Relaxed structures: R-3m CuAlO2(01-12) on Fd-3m ZnRh2O4(110)

3 cells of CuAlO2(01-12) on 1 of ZnRh2O4(110), with [01-1-1] along [1-10]; the film is strained by +2.3% and +0.0% in the plane and −0.7% along its normal. The learned potential PET-MAD placed the film on the substrate, for up to three pairs of terminations. DFT then relaxed up to 6 Å on each side of the interface, with the rest of the substrate held and the rest of the film rigid, and the same atoms of each slab alone.

The interface (24 Al, 24 Cu, 112 O, 32 Rh and 16 Zn atoms), relaxed in r2SCAN+rVV10:
208
Lattice="6.0143 0 0 0 8.5055 0 0 0 56" pbc="T T F"
Rh 6.014 3.13 6.628
O 0.002 1.215 6.839
O 3.007 1.213 6.945
Rh 1.532 1.063 8.141
Rh 4.483 1.061 8.141
O 1.361 3.161 8.168
O 4.654 3.16 8.166
O 1.627 7.588 8.284
O 4.389 7.587 8.284
Zn 3.008 4.035 8.544
Zn 0.002 6.809 8.719
O 3.008 0.99 9.596
O 0.003 1.149 9.581
Rh 0.001 3.187 9.695
Rh 3.008 7.467 9.707
O 6.013 5.239 9.856
O 3.007 5.412 9.852
Zn 0.002 0.042 11.218
Zn 3.008 2.091 11.226
O 1.38 3.263 11.206
O 4.635 3.265 11.206
Rh 1.502 5.316 11.24
Rh 4.512 5.318 11.24
O 1.606 7.358 11.234
O 4.408 7.358 11.236
O 0 5.234 12.612
O 3.007 5.398 12.612
Rh 0 3.19 12.728
Rh 3.007 7.442 12.728
O 3.007 0.981 12.844
O 0 1.145 12.844
Rh 1.504 1.063 14.231
Rh 4.511 1.063 14.231
O 1.388 3.107 14.231
O 4.627 3.107 14.231
Zn 3.007 4.253 14.231
Zn 0 6.379 14.231
O 1.62 7.524 14.231
O 4.395 7.524 14.231
O 3.007 0.981 15.619
O 0 1.145 15.619
Rh 0 3.19 15.735
Rh 3.007 7.442 15.735
O 0 5.234 15.851
O 3.007 5.398 15.851
Zn 0 0 17.238
Zn 3.007 2.126 17.238
O 1.388 3.272 17.238
O 4.627 3.272 17.238
Rh 1.504 5.316 17.238
Rh 4.511 5.316 17.238
O 1.62 7.36 17.238
O 4.395 7.36 17.238
O 0 5.234 18.626
O 3.007 5.398 18.626
Rh 0 3.19 18.742
Rh 3.007 7.442 18.742
O 3.007 0.981 18.858
O 0 1.145 18.858
Rh 1.504 1.063 20.246
Rh 4.511 1.063 20.246
O 1.388 3.107 20.246
O 4.627 3.107 20.246
Zn 3.007 4.253 20.246
Zn 0 6.379 20.246
O 1.62 7.524 20.246
O 4.395 7.524 20.246
O 3.007 0.981 21.633
O 0 1.145 21.633
Rh 0 3.19 21.749
Rh 3.007 7.442 21.749
O 0 5.234 21.865
O 3.007 5.398 21.865
Zn 0 0 23.253
Zn 3.007 2.126 23.253
O 1.388 3.272 23.253
O 4.627 3.272 23.253
Rh 1.504 5.316 23.253
Rh 4.511 5.316 23.253
O 1.62 7.36 23.253
O 4.395 7.36 23.253
O 0 5.234 24.64
O 3.007 5.398 24.64
Rh 0 3.19 24.756
Rh 3.007 7.442 24.756
O 3.007 0.981 24.872
O 0 1.145 24.872
Rh 1.504 1.065 26.246
Rh 4.51 1.066 26.245
O 1.39 3.105 26.258
O 4.619 3.106 26.256
Zn 3.007 4.263 26.261
Zn 0.005 6.341 26.263
O 1.621 7.514 26.258
O 4.404 7.516 26.27
O 3.007 0.98 27.626
O 6.013 1.16 27.629
Rh 0.002 3.206 27.808
Rh 3.004 7.435 27.765
O 0.017 5.248 27.905
O 3.021 5.385 27.893
Zn 3.019 2.508 28.837
Zn 5.97 8.288 28.941
O 1.384 3.301 29.23
O 1.614 7.388 29.227
O 4.642 3.326 29.257
Rh 1.51 5.294 29.312
Rh 4.531 5.334 29.317
O 4.332 7.437 29.331
O 3.061 5.448 30.589
O 0.013 5.467 30.642
Rh 2.865 7.385 30.847
O 1.496 0.999 32.072
O 1.568 3.83 32.236
O 1.618 6.798 32.339
Al 0.42 5.252 32.39
Cu 3.341 1.016 32.487
Cu 3.372 3.849 32.532
Al 0.513 2.462 32.636
Al 0.462 8.156 32.738
O 5.2 1.035 32.97
O 5.204 3.84 32.966
O 5.252 6.738 33.049
Cu 3.39 6.653 33.051
O 0.747 5.282 34.448
O 0.739 2.43 34.482
O 0.752 8.164 34.544
Al 5.549 1.056 34.926
Cu 2.564 2.463 34.92
Al 5.576 3.883 34.863
Al 5.626 6.685 34.924
Cu 2.545 5.235 34.952
Cu 2.566 8.166 35.013
O 4.378 2.462 35.376
O 4.378 5.293 35.374
O 4.392 8.127 35.386
O 5.981 3.876 36.748
O 5.977 1.044 36.774
O 5.985 6.706 36.769
Cu 1.792 1.039 37.242
Al 4.798 2.459 37.243
Cu 1.792 3.875 37.242
Al 4.798 5.294 37.243
Cu 1.792 6.71 37.242
Al 4.798 8.13 37.243
O 3.619 1.051 37.748
O 3.619 3.886 37.748
O 3.619 6.722 37.748
O 5.279 2.452 39.08
O 5.279 5.287 39.08
O 5.279 8.122 39.08
Al 4.099 1.042 39.583
Cu 1.093 2.457 39.582
Al 4.099 3.877 39.583
Cu 1.093 5.292 39.582
Al 4.099 6.712 39.583
Cu 1.093 8.127 39.582
O 2.921 2.469 40.088
O 2.921 5.304 40.088
O 2.921 8.139 40.088
O 4.581 1.034 41.42
O 4.581 3.869 41.42
O 4.581 6.704 41.42
Cu 0.394 1.039 41.922
Al 3.401 2.459 41.923
Cu 0.394 3.875 41.922
Al 3.401 5.294 41.923
Cu 0.394 6.71 41.922
Al 3.401 8.13 41.923
O 2.222 1.051 42.428
O 2.222 3.886 42.428
O 2.222 6.722 42.428
O 3.882 2.452 43.761
O 3.882 5.287 43.761
O 3.882 8.122 43.761
Al 2.702 1.042 44.264
Cu 5.71 2.457 44.263
Al 2.702 3.877 44.264
Cu 5.71 5.292 44.263
Al 2.702 6.712 44.264
Cu 5.71 8.127 44.263
O 1.522 2.46 44.747
O 1.522 5.295 44.747
O 1.522 8.13 44.747
O 3.109 1.041 46.136
O 3.109 3.876 46.136
O 3.109 6.711 46.136
Cu 4.922 1.038 46.573
Al 1.931 2.459 46.603
Cu 4.922 3.873 46.573
Al 1.931 5.294 46.603
Cu 4.922 6.708 46.573
Al 1.931 8.13 46.603
O 0.733 1.041 47.005
O 0.733 3.876 47.005
O 0.733 6.712 47.005
O 2.253 2.459 48.546
O 2.253 5.294 48.546
O 2.253 8.129 48.546
Al 0.931 1.043 48.842
Al 0.931 3.878 48.842
Al 0.931 6.713 48.842
Cu 4.12 2.456 48.918
Cu 4.12 5.291 48.918
Cu 4.12 8.127 48.918
O 5.937 2.46 49.361
O 5.937 5.295 49.361
O 5.937 8.13 49.361

The strained slab of R-3m CuAlO2(01-12) alone (24 Al, 24 Cu and 48 O atoms), relaxed in r2SCAN+rVV10:
96
Lattice="6.0143 0 0 0 8.5055 0 0 0 30.24" pbc="T T F"
O 1.559 1.033 6.518
O 1.559 3.869 6.518
O 1.559 6.704 6.518
Cu 3.372 1.033 6.975
Al 0.556 2.451 7.042
Cu 3.372 3.868 6.975
Al 0.556 5.286 7.042
Cu 3.372 6.703 6.975
Al 0.556 8.121 7.042
O 5.243 1.034 7.333
O 5.243 3.869 7.333
O 5.243 6.704 7.333
O 0.756 2.451 8.869
O 0.756 5.286 8.869
O 0.756 8.121 8.869
Al 5.571 1.034 9.27
Cu 2.58 2.452 9.31
Al 5.571 3.869 9.27
Cu 2.58 5.287 9.31
Al 5.571 6.704 9.27
Cu 2.58 8.122 9.31
O 4.396 2.452 9.739
O 4.396 5.287 9.739
O 4.396 8.122 9.739
O 5.987 1.034 11.125
O 5.987 3.869 11.125
O 5.987 6.704 11.125
Cu 1.8 1.033 11.607
Al 4.806 2.453 11.608
Cu 1.8 3.868 11.607
Al 4.806 5.288 11.608
Cu 1.8 6.704 11.607
Al 4.806 8.123 11.608
O 3.627 1.045 12.113
O 3.627 3.88 12.113
O 3.627 6.715 12.113
O 5.287 2.445 13.445
O 5.287 5.28 13.445
O 5.287 8.116 13.445
Al 4.107 1.035 13.949
Cu 1.101 2.451 13.947
Al 4.107 3.87 13.949
Cu 1.101 5.286 13.947
Al 4.107 6.706 13.949
Cu 1.101 8.121 13.947
O 2.928 2.463 14.453
O 2.928 5.298 14.453
O 2.928 8.133 14.453
O 4.588 1.028 15.786
O 4.588 3.863 15.786
O 4.588 6.698 15.786
Cu 0.402 1.033 16.288
Al 3.409 2.453 16.289
Cu 0.402 3.868 16.288
Al 3.409 5.288 16.289
Cu 0.402 6.704 16.288
Al 3.409 8.123 16.289
O 2.23 1.045 16.794
O 2.23 3.88 16.794
O 2.23 6.715 16.794
O 3.89 2.445 18.126
O 3.89 5.28 18.126
O 3.89 8.116 18.126
Al 2.71 1.035 18.629
Cu 5.718 2.451 18.628
Al 2.71 3.87 18.629
Cu 5.718 5.286 18.628
Al 2.71 6.706 18.629
Cu 5.718 8.121 18.628
O 1.53 2.454 19.112
O 1.53 5.289 19.112
O 1.53 8.124 19.112
O 3.117 1.034 20.501
O 3.117 3.869 20.501
O 3.117 6.705 20.501
Cu 4.93 1.032 20.938
Cu 4.93 3.867 20.938
Cu 4.93 6.702 20.938
Al 1.939 2.453 20.968
Al 1.939 5.288 20.968
Al 1.939 8.123 20.968
O 0.741 1.035 21.37
O 0.741 3.87 21.37
O 0.741 6.705 21.37
O 2.261 2.452 22.912
O 2.261 5.287 22.912
O 2.261 8.123 22.912
Al 0.939 1.036 23.207
Al 0.939 3.872 23.207
Al 0.939 6.707 23.207
Cu 4.128 2.45 23.284
Cu 4.128 5.285 23.284
Cu 4.128 8.12 23.284
O 5.945 2.454 23.727
O 5.945 5.289 23.727
O 5.945 8.124 23.727

The interface (24 Al, 24 Cu, 112 O, 32 Rh and 16 Zn atoms), relaxed in r2SCAN+rVV10:
208
Lattice="6.0143 0 0 0 8.5055 0 0 0 56" pbc="T T F"
O 6.001 5.27 6.835
Rh 0 3.436 6.998
O 0.004 1.305 7.131
Zn 0.004 6.482 8.299
Rh 1.523 1.046 8.394
Rh 4.495 1.043 8.394
O 1.389 3.115 8.389
O 4.625 3.114 8.39
O 1.591 7.599 8.487
O 4.428 7.6 8.488
Zn 3.007 4.084 8.713
O 3.01 0.962 9.803
O 6.012 1.179 9.815
Rh 0.001 3.191 9.921
Rh 3.009 7.446 9.865
O 6.014 5.229 10.035
O 3.007 5.417 10.035
Zn 3.01 2.094 11.425
O 1.388 3.271 11.401
O 4.628 3.273 11.402
Rh 1.497 5.324 11.415
Rh 4.517 5.325 11.416
O 1.62 7.358 11.415
O 4.393 7.358 11.417
Zn 0 8.476 11.403
O 0 5.234 12.797
O 3.007 5.398 12.797
Rh 0 3.19 12.913
Rh 3.007 7.442 12.913
O 3.007 0.981 13.029
O 0 1.145 13.029
Rh 1.504 1.063 14.416
Rh 4.511 1.063 14.416
O 1.388 3.107 14.416
O 4.627 3.107 14.416
Zn 3.007 4.253 14.416
Zn 0 6.379 14.416
O 1.62 7.524 14.416
O 4.395 7.524 14.416
O 3.007 0.981 15.804
O 0 1.145 15.804
Rh 0 3.19 15.92
Rh 3.007 7.442 15.92
O 0 5.234 16.036
O 3.007 5.398 16.036
Zn 0 0 17.424
Zn 3.007 2.126 17.424
O 1.388 3.272 17.424
O 4.627 3.272 17.424
Rh 1.504 5.316 17.424
Rh 4.511 5.316 17.424
O 1.62 7.36 17.424
O 4.395 7.36 17.424
O 0 5.234 18.811
O 3.007 5.398 18.811
Rh 0 3.19 18.927
Rh 3.007 7.442 18.927
O 3.007 0.981 19.043
O 0 1.145 19.043
Rh 1.504 1.063 20.431
Rh 4.511 1.063 20.431
O 1.388 3.107 20.431
O 4.627 3.107 20.431
Zn 3.007 4.253 20.431
Zn 0 6.379 20.431
O 1.62 7.524 20.431
O 4.395 7.524 20.431
O 3.007 0.981 21.818
O 0 1.145 21.818
Rh 0 3.19 21.934
Rh 3.007 7.442 21.934
O 0 5.234 22.05
O 3.007 5.398 22.05
Zn 0 0 23.438
Zn 3.007 2.126 23.438
O 1.388 3.272 23.438
O 4.627 3.272 23.438
Rh 1.504 5.316 23.438
Rh 4.511 5.316 23.438
O 1.62 7.36 23.438
O 4.395 7.36 23.438
O 0 5.234 24.825
O 3.007 5.398 24.825
Rh 0 3.19 24.941
Rh 3.007 7.442 24.941
O 3.007 0.981 25.057
O 0 1.145 25.057
Rh 1.497 1.067 26.446
Rh 4.517 1.067 26.448
O 1.381 3.102 26.444
Zn 3.004 4.207 26.428
Zn 6.011 6.383 26.421
O 1.604 7.53 26.422
O 4.408 7.528 26.414
O 4.629 3.105 26.453
O 3 0.979 27.79
O 0.007 1.146 27.881
Rh 3.009 7.467 27.893
Rh 0.007 3.193 28
O 5.983 5.215 28.023
O 2.982 5.431 28.057
Zn 3.045 2.274 29.35
O 4.401 7.365 29.341
O 1.446 3.367 29.355
O 4.625 3.39 29.397
Rh 4.506 5.338 29.413
Rh 1.468 5.357 29.388
O 1.662 7.455 29.395
Zn 5.979 0.018 29.537
O 3.758 1.056 30.691
O 2.917 5.567 30.697
Rh 3.081 7.677 30.85
O 0.019 5.379 31.714
O 5.952 8.25 31.773
O 0.012 2.554 31.947
Al 4.8 1.229 32.202
Cu 1.815 2.611 32.385
Al 5.034 3.972 32.434
Cu 1.894 5.348 32.446
Al 5.049 6.756 32.426
Cu 1.643 8.347 32.64
O 3.668 2.66 32.844
O 3.621 8.181 32.844
O 3.827 5.389 32.941
O 5.268 1.133 34.185
O 5.381 6.849 34.249
O 5.373 3.974 34.287
Cu 1.079 1.184 34.705
Al 4.128 2.563 34.683
Cu 1.175 3.995 34.703
Al 4.178 5.392 34.736
Cu 1.177 6.802 34.718
Al 4.149 8.245 34.708
O 2.919 1.146 35.181
O 2.974 3.99 35.212
O 2.985 6.819 35.199
O 4.568 2.554 36.548
O 4.579 5.407 36.571
O 4.571 8.243 36.554
Al 3.384 1.15 37.045
Cu 0.377 2.565 37.043
Al 3.384 3.985 37.045
Cu 0.377 5.4 37.043
Al 3.384 6.82 37.045
Cu 0.377 8.236 37.043
O 2.205 2.577 37.549
O 2.205 5.412 37.549
O 2.205 8.247 37.549
O 3.865 1.142 38.882
O 3.865 3.977 38.882
O 3.865 6.812 38.882
Cu 5.693 1.148 39.384
Al 2.685 2.567 39.385
Cu 5.693 3.983 39.384
Al 2.685 5.402 39.385
Cu 5.693 6.818 39.384
Al 2.685 8.238 39.385
O 1.506 1.159 39.89
O 1.506 3.995 39.89
O 1.506 6.83 39.89
O 3.166 2.56 41.222
O 3.166 5.395 41.222
O 3.166 8.23 41.222
Al 1.986 1.15 41.725
Cu 4.994 2.565 41.724
Al 1.986 3.985 41.725
Cu 4.994 5.4 41.724
Al 1.986 6.82 41.725
Cu 4.994 8.236 41.724
O 0.808 2.577 42.23
O 0.808 5.412 42.23
O 0.808 8.247 42.23
O 2.468 1.142 43.562
O 2.468 3.977 43.562
O 2.468 6.812 43.562
Cu 4.296 1.148 44.064
Al 1.288 2.567 44.066
Cu 4.296 3.983 44.064
Al 1.288 5.402 44.066
Cu 4.296 6.818 44.064
Al 1.288 8.238 44.066
O 0.107 1.151 44.548
O 0.107 3.986 44.548
O 0.107 6.821 44.548
O 1.695 2.566 45.937
O 1.695 5.402 45.937
O 1.695 8.237 45.937
Al 0.516 1.15 46.404
Cu 3.508 2.564 46.374
Al 0.516 3.985 46.404
Cu 3.508 5.399 46.374
Al 0.516 6.82 46.404
Cu 3.508 8.234 46.374
O 5.333 2.567 46.806
O 5.333 5.402 46.806
O 5.333 8.237 46.806
O 0.839 1.149 48.348
O 0.839 3.984 48.348
O 0.839 6.819 48.348
Al 5.531 2.569 48.643
Al 5.531 5.404 48.643
Al 5.531 8.239 48.643
Cu 2.706 1.147 48.72
Cu 2.706 3.982 48.72
Cu 2.706 6.817 48.72
O 4.523 1.15 49.163
O 4.523 3.986 49.163
O 4.523 6.821 49.163

The interface (24 Al, 24 Cu, 112 O, 32 Rh and 16 Zn atoms), relaxed in r2SCAN+rVV10:
208
Lattice="6.0143 0 0 0 8.5055 0 0 0 56" pbc="T T F"
O 1.12 3.341 6.682
O 1.909 7.204 6.774
Rh 1.469 5.368 6.86
Zn 2.135 1.981 7.249
O 2.953 5.316 8.143
O 5.998 5.281 8.12
Rh 5.927 3.287 8.296
Rh 3.035 7.325 8.283
O 3.023 0.884 8.39
O 0.001 1.239 8.432
O 1.301 3.102 9.745
Zn 0.025 6.369 9.738
Rh 1.486 1.058 9.805
Rh 4.524 1.067 9.792
O 4.57 3.123 9.829
Zn 2.966 4.286 9.782
O 1.689 7.536 9.774
O 4.446 7.528 9.821
O 3.019 0.962 11.197
O 5.997 1.158 11.172
Rh 5.993 3.196 11.299
Rh 3.029 7.439 11.296
O 0.002 5.237 11.405
O 3.004 5.393 11.414
Zn 0 0 12.796
Zn 3.007 2.126 12.796
O 1.388 3.272 12.796
O 4.627 3.272 12.796
Rh 1.504 5.316 12.796
Rh 4.511 5.316 12.796
O 1.62 7.36 12.796
O 4.395 7.36 12.796
O 0 5.234 14.183
O 3.007 5.398 14.183
Rh 0 3.19 14.299
Rh 3.007 7.442 14.299
O 3.007 0.981 14.415
O 0 1.145 14.415
Rh 1.504 1.063 15.803
Rh 4.511 1.063 15.803
O 1.388 3.107 15.803
O 4.627 3.107 15.803
Zn 3.007 4.253 15.803
Zn 0 6.379 15.803
O 1.62 7.524 15.803
O 4.395 7.524 15.803
O 3.007 0.981 17.19
O 0 1.145 17.19
Rh 0 3.19 17.306
Rh 3.007 7.442 17.306
O 0 5.234 17.422
O 3.007 5.398 17.422
Zn 0 0 18.81
Zn 3.007 2.126 18.81
O 1.388 3.272 18.81
O 4.627 3.272 18.81
Rh 1.504 5.316 18.81
Rh 4.511 5.316 18.81
O 1.62 7.36 18.81
O 4.395 7.36 18.81
O 0 5.234 20.198
O 3.007 5.398 20.198
Rh 0 3.19 20.314
Rh 3.007 7.442 20.314
O 3.007 0.981 20.429
O 0 1.145 20.429
Rh 1.504 1.063 21.817
Rh 4.511 1.063 21.817
O 1.388 3.107 21.817
O 4.627 3.107 21.817
Zn 3.007 4.253 21.817
Zn 0 6.379 21.817
O 1.62 7.524 21.817
O 4.395 7.524 21.817
O 3.007 0.981 23.205
O 0 1.145 23.205
Rh 0 3.19 23.321
Rh 3.007 7.442 23.321
O 0 5.234 23.437
O 3.007 5.398 23.437
Zn 0 0 24.824
Zn 3.007 2.126 24.824
O 1.388 3.272 24.824
O 4.627 3.272 24.824
Rh 1.504 5.316 24.824
Rh 4.511 5.316 24.824
O 1.62 7.36 24.824
O 4.395 7.36 24.824
O 0.009 5.224 26.174
O 3.012 5.401 26.21
Rh 0.013 3.201 26.337
Rh 3.036 7.447 26.343
O 3.049 0.985 26.427
O 0.019 1.181 26.427
O 4.533 7.612 27.646
Zn 0.007 6.417 27.714
Rh 1.539 1.086 27.805
Rh 4.548 1.062 27.837
O 1.424 3.12 27.826
O 4.683 3.13 27.879
Zn 3.016 4.293 27.865
O 1.632 7.547 27.852
O 3.025 0.826 29.063
O 0.058 1.171 29.195
O 5.853 5.245 29.232
Rh 6 3.271 29.358
O 2.946 5.529 29.379
Rh 2.811 7.464 29.547
Zn 0.458 8.114 30.319
Rh 4.479 5.439 30.571
O 4.55 3.501 30.72
O 4.571 7.439 30.74
O 0.033 5.471 32.063
O 0.337 2.557 32.259
O 0.293 8.334 32.301
Al 5.138 3.897 32.527
Cu 1.892 5.506 32.469
Al 5.022 6.978 32.586
Cu 2.113 2.568 32.672
Cu 2.106 8.346 32.69
Al 5.253 1.23 32.808
O 3.73 5.512 32.919
O 3.933 2.564 33.101
O 3.92 8.399 33.12
O 5.412 4.082 34.422
O 5.405 6.865 34.446
O 5.486 1.22 34.615
Cu 1.226 4.083 34.908
Al 4.221 5.47 34.886
Cu 1.223 6.866 34.922
Cu 1.282 1.227 35.033
Al 4.263 2.655 34.962
Al 4.261 8.302 34.974
O 3.091 1.227 35.44
O 3.05 4.061 35.396
O 3.047 6.893 35.403
O 4.671 2.657 36.8
O 4.667 5.474 36.765
O 4.67 8.296 36.804
Al 3.485 1.225 37.271
Cu 0.478 2.64 37.27
Al 3.485 4.06 37.271
Cu 0.478 5.475 37.27
Al 3.485 6.895 37.271
Cu 0.478 8.31 37.27
O 2.306 2.652 37.776
O 2.306 5.487 37.776
O 2.306 8.322 37.776
O 3.966 1.217 39.108
O 3.966 4.052 39.108
O 3.966 6.887 39.108
Cu 5.794 1.222 39.61
Al 2.786 2.642 39.611
Cu 5.794 4.058 39.61
Al 2.786 5.477 39.611
Cu 5.794 6.893 39.61
Al 2.786 8.313 39.611
O 1.607 1.234 40.116
O 1.607 4.07 40.116
O 1.607 6.905 40.116
O 3.267 2.635 41.448
O 3.267 5.47 41.448
O 3.267 8.305 41.448
Al 2.088 1.225 41.952
Cu 5.096 2.64 41.95
Al 2.088 4.06 41.952
Cu 5.096 5.475 41.95
Al 2.088 6.895 41.952
Cu 5.096 8.31 41.95
O 0.909 2.652 42.456
O 0.909 5.487 42.456
O 0.909 8.322 42.456
O 2.569 1.217 43.789
O 2.569 4.052 43.789
O 2.569 6.887 43.789
Cu 4.397 1.222 44.291
Al 1.389 2.642 44.292
Cu 4.397 4.058 44.291
Al 1.389 5.477 44.292
Cu 4.397 6.893 44.291
Al 1.389 8.313 44.292
O 0.208 1.225 44.775
O 0.208 4.061 44.775
O 0.208 6.896 44.775
O 1.796 2.641 46.164
O 1.796 5.476 46.164
O 1.796 8.312 46.164
Al 0.618 1.225 46.631
Cu 3.609 2.639 46.601
Al 0.618 4.06 46.631
Cu 3.609 5.474 46.601
Al 0.618 6.895 46.631
Cu 3.609 8.309 46.601
O 5.434 2.642 47.033
O 5.434 5.477 47.033
O 5.434 8.312 47.033
O 0.94 1.224 48.574
O 0.94 4.059 48.574
O 0.94 6.894 48.574
Cu 2.807 1.222 48.946
Al 5.632 2.644 48.87
Cu 2.807 4.057 48.946
Al 5.632 5.479 48.87
Cu 2.807 6.892 48.946
Al 5.632 8.314 48.87
O 4.624 1.225 49.389
O 4.624 4.06 49.389
O 4.624 6.896 49.389
